Relaxed structures: BaCa2PAs

In BaCa2PAs, one P atom in 6 was replaced by S or Te. All runs used one cell of 30 atoms, in which the atoms and the lattice relaxed.

S substituting for P in BaCa2PAs (P4mm), 1 in 6, relaxed in PBE (GPAW):
30
Lattice="-5.0112 -5.0116 -7.2958 5.0112 5.0116 -7.2958 10.0306 -5.0198 0" pbc="T T T"
P 2.52 -2.477 -11.678
P 7.559 -2.505 -11.681
Ca 2.51 -5.016 -10.551
Ca 7.528 -5.006 -10.52
Ca 0.016 -2.505 -10.515
Ca 5.031 -2.506 -10.537
Ca 10.034 -2.51 -10.482
Ca 2.51 0 -10.477
Ca 7.521 -0.004 -10.521
As 0 -5.013 -8.753
As 5.019 -5.018 -8.753
As 10.046 -5.001 -8.762
As 4.996 0.015 -8.774
As 10.046 -0.023 -8.774
Ba -2.506 -2.506 -7.505
Ba 2.485 -7.48 -7.428
Ba 2.534 -2.552 -7.428
Ba 7.509 -2.517 -7.425
Ba 7.533 2.509 -7.425
Ba 2.506 2.506 -7.321
S -2.506 -2.506 -4.407
P 2.471 -2.515 -4.385
P 7.511 -2.543 -4.382
P 2.506 2.506 -4.322
Ca 7.521 -5.02 -3.181
Ca -0.003 -2.509 -3.186
Ca 4.999 -2.514 -3.241
Ca 10.015 -2.515 -3.219
Ca 2.503 -0.014 -3.224
As -0.016 -0.018 -1.467

Te substituting for P in BaCa2PAs (P4mm), 1 in 6, relaxed in PBE (GPAW):
30
Lattice="-5.0391 -5.0355 -7.4388 5.0391 5.0355 -7.4388 10.0797 -5.0371 0" pbc="T T T"
P 2.572 -2.492 -11.893
P 7.588 -2.461 -11.885
Ca 2.52 -5.036 -10.758
Ca 7.557 -5 -10.816
Ca 0.035 -2.521 -10.828
Ca 5.061 -2.511 -10.7
Ca 2.526 -0.078 -10.55
Ca 7.559 -0.001 -10.618
Ca 10.002 -2.506 -10.534
As 5.051 -5.07 -9.005
As -0.011 -5.003 -9.005
As -0.038 -0.047 -8.977
As 5.021 -0.017 -8.874
As 10.098 0.015 -8.874
Ba -2.52 -2.518 -8.021
Ba 2.667 -7.46 -7.516
Ba 2.373 -2.613 -7.516
Ba 7.38 -2.607 -7.498
Ba 7.738 2.606 -7.498
Ba 2.52 2.518 -7.445
Te -2.52 -2.518 -4.73
P 7.508 -2.545 -4.454
P 2.491 -2.577 -4.446
P 2.52 2.518 -4.43
Ca 10.045 -2.516 -3.389
Ca 2.523 -0.037 -3.377
Ca 5.018 -2.526 -3.261
Ca 7.553 -4.959 -3.112
Ca 0.078 -2.531 -3.095
As 10.118 -4.99 -1.538
